Relaxed structures: In3Zn on amorphous HfO2

The learned potential PET-MAD made the oxide and the electrode by melting and quenching. DFT then relaxed the atoms toward forces of 0.1 eV/Å.

A periodic stack of oxide and electrode (Hf42In39O84Zn13), relaxed in r2SCAN:
178
Lattice="10.5 0 0 0 10.5 0 0 0 27.1863" pbc="T T T"
O 3.602 3.703 0.024
O 7.009 0.787 0.067
O 9.723 0.039 0.227
Hf 2.874 1.757 0.312
O 1.629 5.73 0.504
O 8.576 3.275 0.567
Hf 5.914 6.873 0.588
Hf 6.614 2.713 0.69
Hf 5.429 10.191 0.674
O 4.296 8.472 0.919
O 1.412 8.331 0.997
O 4.11 6.068 1.069
O 6.936 8.678 1.128
O 9.754 5.35 1.297
O 4.776 1.653 1.382
O 9.498 8.112 1.452
O 2.213 0.368 1.679
Hf 0.018 3.477 1.689
O 7.296 6.138 1.931
Hf 0.174 9.873 1.851
O 2.08 2.949 1.992
Hf 3.679 4.372 2.117
Hf 0.487 6.741 2.128
O 5.638 3.931 2.225
O 10.39 1.54 2.417
O 7.213 2.044 2.618
O 5.435 10.181 2.712
Hf 7.897 8.021 2.938
O 8.813 9.989 2.917
O 0.859 4.896 3.207
O 2.324 7.407 3.241
Hf 3.975 8.789 3.261
Hf 2.054 1.378 3.511
Hf 7.221 4.509 3.475
O 5.605 7.704 3.506
Hf 5.478 1.55 3.61
O 9.067 3.547 3.701
Hf 8.787 1.294 3.79
O 3.719 2.686 3.799
O 9.591 7.098 3.76
O 1.002 10.004 3.832
O 3.687 5.248 3.866
O 3.664 0.192 4.325
O 7.321 6.078 4.635
O 0.866 2.266 4.822
O 6.021 3.532 4.755
O 6.979 0.869 4.885
O 7.645 8.544 4.935
Hf 0.347 4.134 4.994
Hf 2.639 6.59 5.109
O 3.798 8.264 5.277
O 9.431 0.432 5.507
Hf 4.152 3.883 5.5
Hf 5.833 7.405 5.637
O 0.881 7.482 5.7
Hf 0.502 9.501 5.746
O 2.121 4.655 5.809
Hf 8.976 6.953 5.84
O 4.551 5.859 6.114
O 4.201 1.981 6.339
O 9.653 5.102 6.273
Hf 7.733 10.055 6.332
Hf 3.937 0.035 6.437
O 5.729 9.457 6.449
O 2.007 10.243 6.684
O 9.355 8.765 6.788
O 7.251 6.939 7.028
Zn 9.522 4.54 8.388
In 8.375 1.885 8.623
In 7.049 5.537 8.902
In 3.389 7.269 9.047
Zn 4.363 9.801 9.382
In 0.509 6.692 9.655
In 7.073 9.551 9.687
In 1.194 3.652 9.792
In 5.78 2.328 9.906
Zn 4.722 5.099 10.111
In 2.275 0.736 10.191
In 10.235 9.366 10.515
Zn 10.213 1.42 10.677
In 8.315 7.171 10.964
Zn 3.525 3.154 11.085
Zn 2.621 5.713 11.347
In 5.337 7.697 11.379
In 8.516 3.261 11.486
In 2.413 8.587 11.701
In 4.786 0.338 11.961
In 7.938 0.356 12.086
In 10.411 5.318 12.277
In 6.258 4.744 12.384
In 1.336 2.311 12.815
Zn 8.487 6.84 13.742
In 0.155 9.015 13.692
In 4.404 2.835 13.848
In 2.516 5.281 14.114
In 5.473 6.912 14.362
In 7.371 1.825 14.726
In 7.625 9.255 14.743
Zn 9.052 4.388 14.929
In 4.417 10.326 14.965
Zn 0.111 6.54 15.127
In 10.219 1.843 15.31
Zn 6.501 4.41 15.294
In 2.703 7.872 15.659
Zn 1.399 10.306 15.915
In 2.715 2.194 16.317
Zn 9.982 8.683 16.431
In 0.86 4.399 16.59
In 4.186 4.985 16.638
In 8.067 6.5 16.64
In 5.704 8.28 16.946
In 5.552 2.062 17.067
In 8.301 0.111 17.319
In 7.903 3.747 17.829
In 0.629 6.873 18.151
In 3.087 10.155 18.172
In 10.363 2.099 18.279
In 3.575 7.02 18.746
Zn 5.944 10.177 18.878
O 10.334 6.263 20.243
O 2.798 0.767 20.345
O 7.3 4.484 20.32
O 7.554 7.886 20.696
Hf 8.339 6.118 20.839
O 5.631 10.125 20.909
Hf 1.346 2.04 20.959
O 1.801 3.963 21.206
O 10.083 1.742 21.62
O 4.696 2.762 21.726
Hf 4.16 0.676 21.796
Hf 1.001 5.808 21.887
Hf 6.398 3.925 22.018
Hf 6.97 9.065 22.152
O 9.002 9.736 22.275
O 9.527 5.701 22.493
O 6.972 5.801 22.464
O 3.037 5.883 22.493
O 2.408 1.797 22.748
O 3.119 9.514 22.789
O 7.933 3.039 22.864
Hf 3.177 3.791 22.902
O 1.102 7.582 23.009
O 6.933 0.483 23.116
Hf 8.916 1.122 23.078
O 5.345 7.91 23.22
O 5.081 4.484 23.648
Hf 3.275 7.618 23.579
O 1.004 4.551 23.674
O 8.003 8.029 23.738
Hf 10.049 8.683 23.738
O 4.571 0.84 23.88
Hf 9.328 4.321 23.939
O 0.409 0.003 24.129
Hf 6.662 6.712 24.332
O 9.825 2.46 24.473
Hf 2.842 0.086 24.566
O 3.047 3.482 24.886
O 7.689 4.979 24.913
O 8.475 0.306 25.129
Hf 6.247 0.696 25.074
O 2.592 6.254 25.313
O 2.955 8.715 25.329
O 9.84 8.377 25.641
Hf 4.888 4.308 25.662
O 10.048 5.046 25.74
O 6.005 2.627 25.794
Hf 1.543 4.628 25.817
O 5.155 6.444 25.764
Hf 10.335 1.148 25.862
O 6.293 9.342 25.877
O 1.766 0.786 26.111
O 4.209 0.522 26.355
O 7.611 7.075 26.431
Hf 8.299 9.132 26.653
O 0.771 2.884 26.985
Hf 8.421 5.252 26.96
Hf 2.795 7.371 27.088
O 6.383 4.726 27.151

A periodic stack of oxide and electrode (Hf42In39O84Zn13), relaxed in r2SCAN:
178
Lattice="10.5 0 0 0 10.5 0 0 0 27.2905" pbc="T T T"
O 4.709 9.604 0.021
Hf 0.857 4.447 0.095
O 5.362 4.004 0.163
Hf 1.018 0.853 0.435
O 0.497 9.393 0.353
O 6.704 6.029 0.468
O 9.186 0.819 0.638
O 9.217 7.593 0.63
O 7.255 9.384 0.633
Hf 4.572 5.944 0.673
O 2.99 7.646 0.693
Hf 7.639 4.239 0.986
Hf 3.705 3.03 1.119
Hf 0.86 7.506 1.095
O 5.375 1.519 1.231
Hf 7.402 7.614 1.51
O 1.748 3.358 1.697
O 2.355 10.231 1.835
O 9.521 3.568 1.878
O 0.644 5.676 1.868
Hf 4.018 9.149 1.913
O 5.348 7.507 2.171
O 4.139 4.844 2.292
O 0.52 1.141 2.417
Hf 9.054 1.567 2.56
O 7.32 2.858 2.577
O 7.246 5.477 2.838
O 3.919 2.435 3.079
O 0.288 8.297 3.064
O 7.533 0.378 3.175
Hf 5.788 1.622 3.248
Hf 0.578 4.131 3.288
O 4.788 10.291 3.333
O 7.93 8.008 3.449
Hf 1.169 10.089 3.541
O 2.971 8.545 3.797
Hf 3.683 4.178 4.21
O 2.051 5.463 4.152
O 9.559 2.78 4.279
O 9.673 5.319 4.31
Hf 6.203 6.785 4.273
Hf 7.887 4.171 4.407
O 9.804 0.19 4.481
O 1.85 3.043 4.566
O 5.795 3.388 4.561
Hf 9.766 7.289 4.594
O 4.454 6.037 4.874
Hf 7.657 9.74 4.915
O 2.353 0.292 5.016
O 6.032 0.771 5.245
Hf 2.685 7.152 5.153
O 5.948 8.614 5.154
Hf 4.296 9.933 5.366
O 7.271 5.738 5.468
O 0.85 7.483 5.707
O 8.71 8.299 5.896
Hf 9.395 1.642 6.018
O 7.762 2.901 6.12
Hf 2.356 1.974 6.154
O 3.85 3.426 6.205
Hf 5.645 2.426 6.426
O 3.565 8.425 6.527
O 8.202 0.21 6.635
O 4.107 0.964 6.764
O 0.583 1.908 6.981
In 8.537 8.944 8.184
Zn 3.916 8.459 8.501
In 7.817 6.098 9.079
In 6.076 3.234 9.304
In 9.453 3.619 9.704
In 4.872 6.015 9.704
In 6.057 9.419 9.9
In 10.087 0.614 9.998
Zn 2.625 7.441 10.443
In 2.346 10.089 10.602
In 0.046 8.055 10.657
In 1.176 5.155 10.811
Zn 3.75 3.785 10.94
In 4.618 1.26 11.173
In 7.635 1.783 11.306
In 1.576 2.294 11.649
Zn 8.792 6.268 11.634
Zn 6.423 7.272 11.667
In 8.286 9.373 11.989
In 6.509 4.55 12.141
In 3.576 5.99 12.597
In 4.358 8.876 12.551
In 9.558 3.936 12.798
Zn 9.709 1.251 13.235
In 0.985 9.679 13.376
In 6.238 0.724 13.783
In 0.105 6.797 13.814
In 4.311 3.056 13.854
In 7.51 7.27 14.252
Zn 1.806 2.241 14.564
Zn 8.636 9.872 14.867
In 2.204 5.095 15.102
Zn 10.147 3.607 15.416
In 6.985 4.178 15.442
Zn 5.106 9.263 15.354
Zn 8.27 1.847 15.535
In 2.532 8.293 15.532
Zn 0.156 0.864 15.843
In 4.972 6.465 15.79
In 2.998 0.588 16.441
In 9.217 6.009 16.573
In 10.351 8.713 16.727
In 5.889 1.066 16.79
In 4.366 3.608 16.923
In 7.181 8.456 17.1
In 1.46 3.269 17.529
In 1.726 6.463 17.691
In 8.593 0.419 17.965
In 8.905 3.373 18.108
In 4.257 8.602 18.213
Zn 0.873 0.637 18.355
In 6.558 5.676 18.383
O 1.305 0.247 20.264
O 3.492 5.311 20.558
O 0.51 6.894 20.727
O 4.106 1.757 20.811
Hf 1.61 5.158 20.837
O 9.153 8.838 20.874
Hf 0.66 9.005 21.184
O 1.395 3.177 21.359
Hf 5.178 5.737 21.47
O 4.916 7.752 21.544
Hf 2.4 1.375 21.631
O 6.159 3.856 21.648
O 7.82 1.529 21.738
O 9.644 4.682 21.926
Hf 5.8 1.814 22.025
O 6.108 10.234 21.992
Hf 9.29 6.828 22.185
Hf 8.256 10.082 22.163
O 7.236 6.07 22.301
O 2.385 9.659 22.336
Hf 4.452 9.317 22.576
O 10.233 10.332 22.768
Hf 7.8 4.114 22.937
O 1.875 5.287 22.854
O 0.328 7.933 22.921
O 4.113 0.988 23.197
O 7.86 8.33 23.158
Hf 0.573 3.709 23.348
O 4.621 5.872 23.392
O 1.69 1.988 23.61
O 6.582 2.574 23.806
O 9.273 5.913 23.998
O 9.286 3.022 24.123
Hf 6.516 7.054 24.153
Hf 0.842 9.369 24.286
O 5.07 8.636 24.356
O 6.898 4.99 24.674
Hf 2.944 5.548 24.672
O 3.908 3.605 24.842
O 2.304 7.546 24.784
Hf 3.207 1.61 24.962
O 1.242 4.399 25.135
O 2.609 10.106 25.247
Hf 5.819 3.452 25.447
O 10.008 8.368 25.357
O 7.84 0.281 25.692
O 10.467 0.362 25.653
O 5.124 1.44 25.7
Hf 9.116 1.955 25.825
O 7.559 7.56 25.756
Hf 9.274 6.475 25.863
O 4.531 6.561 25.946
Hf 3.692 8.444 25.898
O 0.688 6.431 26.708
O 0.218 2.58 26.846
O 7.395 2.653 26.788
Hf 9.071 9.482 26.763
O 9.109 4.773 26.949
Hf 6.24 0.515 27.036
O 2.757 1.75 27.029
O 2.925 4.802 27.188

A periodic stack of oxide and electrode (Hf42In39O84Zn13), relaxed in r2SCAN:
178
Lattice="10.5 0 0 0 10.5 0 0 0 27.3382" pbc="T T T"
Hf 8.443 4.806 0.043
Hf 5.741 1.853 0.143
Hf 8.455 9.482 0.332
O 1.89 0.23 0.53
O 9.925 8.082 0.61
O 4.494 0.355 0.744
Hf 5.68 6.841 0.698
O 1.719 5.319 0.937
O 2.284 2.841 1.13
O 7.21 0.77 1.228
O 1.961 7.957 1.196
O 6.943 8.517 1.257
O 7.186 5.645 1.522
O 4.432 8.533 1.525
O 10.33 2.263 1.563
O 4.945 3.025 1.606
O 9.705 4.958 1.587
O 9.603 10.125 1.991
Hf 2.945 1.072 2.206
O 4.382 6.139 2.225
Hf 0.882 3.965 2.304
Hf 5.821 9.964 2.425
Hf 0.224 8.466 2.543
Hf 8.701 1.458 2.618
O 7.821 3.218 2.914
Hf 4.648 4.243 3.103
Hf 3.35 7.715 3.059
O 2.113 9.753 3.055
O 4.545 0.72 3.238
Hf 8.242 5.183 3.347
O 9.272 7.163 3.329
O 1.493 6.952 3.528
O 7.388 0.062 3.661
O 2.608 4.385 3.659
O 2.068 1.805 3.892
O 5.135 8.736 3.937
O 10.126 4.04 3.971
O 6.105 5.298 4.07
O 9.62 1.241 4.463
O 10.476 9.164 4.521
O 4.774 3.032 4.771
Hf 1.364 0.06 4.893
O 3.645 7.041 4.992
Hf 1.919 5.902 5.278
O 8.353 5.78 5.351
Hf 9.41 7.511 5.375
Hf 7.99 0.188 5.52
Hf 2.779 2.946 5.651
Hf 10.007 2.921 5.696
O 2.867 9.747 5.813
Hf 5.319 5.758 5.905
Hf 4.749 9.098 5.856
O 6.001 0.225 6.078
O 1.135 4.124 6.052
O 1.017 1.628 6.208
O 3.514 4.887 6.228
O 0.547 6.9 6.245
O 7.983 2.099 6.26
O 8.405 8.953 6.288
Hf 5.762 2.356 6.47
O 5.626 7.528 6.679
O 6.228 4.273 6.89
O 3.891 2.11 7.027
In 8.341 4.688 7.716
In 4.164 9.273 9.265
In 1.462 0.451 9.441
In 0.803 4.068 9.599
In 6.821 6.408 9.614
In 9.192 1.174 9.719
In 6.168 2.096 9.681
In 3.567 5.736 10.124
In 1.342 7.942 10.157
In 7.115 9.528 10.279
In 3.312 2.5 10.619
Zn 9.167 7.802 10.707
In 8.496 3.639 11.275
Zn 4.967 0.438 11.551
In 5.609 4.278 11.695
In 0.077 5.801 11.872
In 5.219 7.699 11.883
Zn 7.79 6.16 12.125
In 10.173 9.952 12.122
In 0.625 2.355 12.214
In 2.67 9.792 12.154
Zn 2.602 6.98 12.536
In 7.458 1.122 12.572
Zn 2.617 4.443 12.653
In 7.857 8.595 13.435
In 3.879 2.171 13.834
Zn 5.318 10.095 14.024
Zn 8.905 5.556 14.349
Zn 8.5 2.912 14.425
Zn 0.906 6.36 14.532
In 6.233 4.507 14.598
In 1.052 0.558 14.739
In 5.302 7.286 14.992
In 2.567 8.513 14.986
In 0.509 3.649 15.106
In 3.258 5.05 15.39
Zn 6.636 1.494 15.573
In 9.835 8.431 15.856
Zn 7.649 6.69 16.375
In 7.036 9.376 16.424
In 9.16 0.989 16.505
In 4.209 0.313 16.556
Zn 2.292 2.256 16.642
Zn 9.869 5.629 16.795
In 4.923 3.076 17.019
In 7.919 3.759 17.186
In 1.57 6.847 17.477
In 4.124 8.245 17.701
In 1.082 10.209 17.705
In 5.717 5.721 18.071
In 0.161 3.171 18.199
In 2.947 4.595 18.841
O 0.186 7.443 20.576
Hf 0.825 9.298 20.778
O 2.818 9.307 20.773
O 2.879 3.726 20.96
O 4.483 1.081 21.065
O 0.886 1.003 21.211
O 9.256 3.261 21.223
O 6.135 8.615 21.355
O 9.41 9.889 21.38
O 7.561 1.075 21.569
Hf 2.654 1.877 21.619
O 6.394 3.826 21.588
O 8.114 6.106 21.659
O 4.402 6.076 21.93
Hf 4.391 9.624 21.899
Hf 9.534 1.479 22.009
Hf 6.216 6.726 22.171
Hf 5.902 2.044 22.25
Hf 10.303 6.844 22.384
Hf 8.115 4.236 22.517
Hf 7.772 9.608 22.539
Hf 3.177 4.757 22.72
O 1.016 8.527 22.806
O 1.317 5.53 22.98
O 2.888 0.392 23.08
O 4.109 2.666 23.132
O 5.85 0.073 23.254
O 1.718 2.932 23.357
O 9.022 8.044 23.398
O 3.967 8.629 23.614
O 9.462 2.77 23.694
O 8.633 0.415 23.815
O 9.408 5.411 23.834
O 6.579 8.066 23.771
O 6.706 5.566 23.861
O 6.844 2.932 24.044
Hf 2.142 9.315 24.259
Hf 0.43 4.106 24.503
O 3.902 4.819 24.599
Hf 3.028 1.732 24.731
Hf 8.08 6.956 24.881
Hf 5.675 9.431 25.078
O 1.318 0.516 25.171
Hf 8.255 1.846 25.231
Hf 5.706 4.464 25.35
O 3.777 10.364 25.538
O 1.49 5.366 25.789
O 6.55 0.672 25.897
O 1.734 2.862 25.899
O 7.713 8.665 25.934
O 1.894 8.21 25.962
O 4.394 2.702 26.093
O 9.651 3.321 26.17
O 6.91 5.931 26.338
O 9.47 6.201 26.317
O 4.904 8.154 26.466
O 9.319 0.652 26.639
O 7.073 3.284 26.705
Hf 2.873 4.283 26.935
Hf 0.598 1.521 27.041
O 4.621 5.269 27.043
Hf 0.856 6.837 27.108
Hf 3.257 9.216 27.316
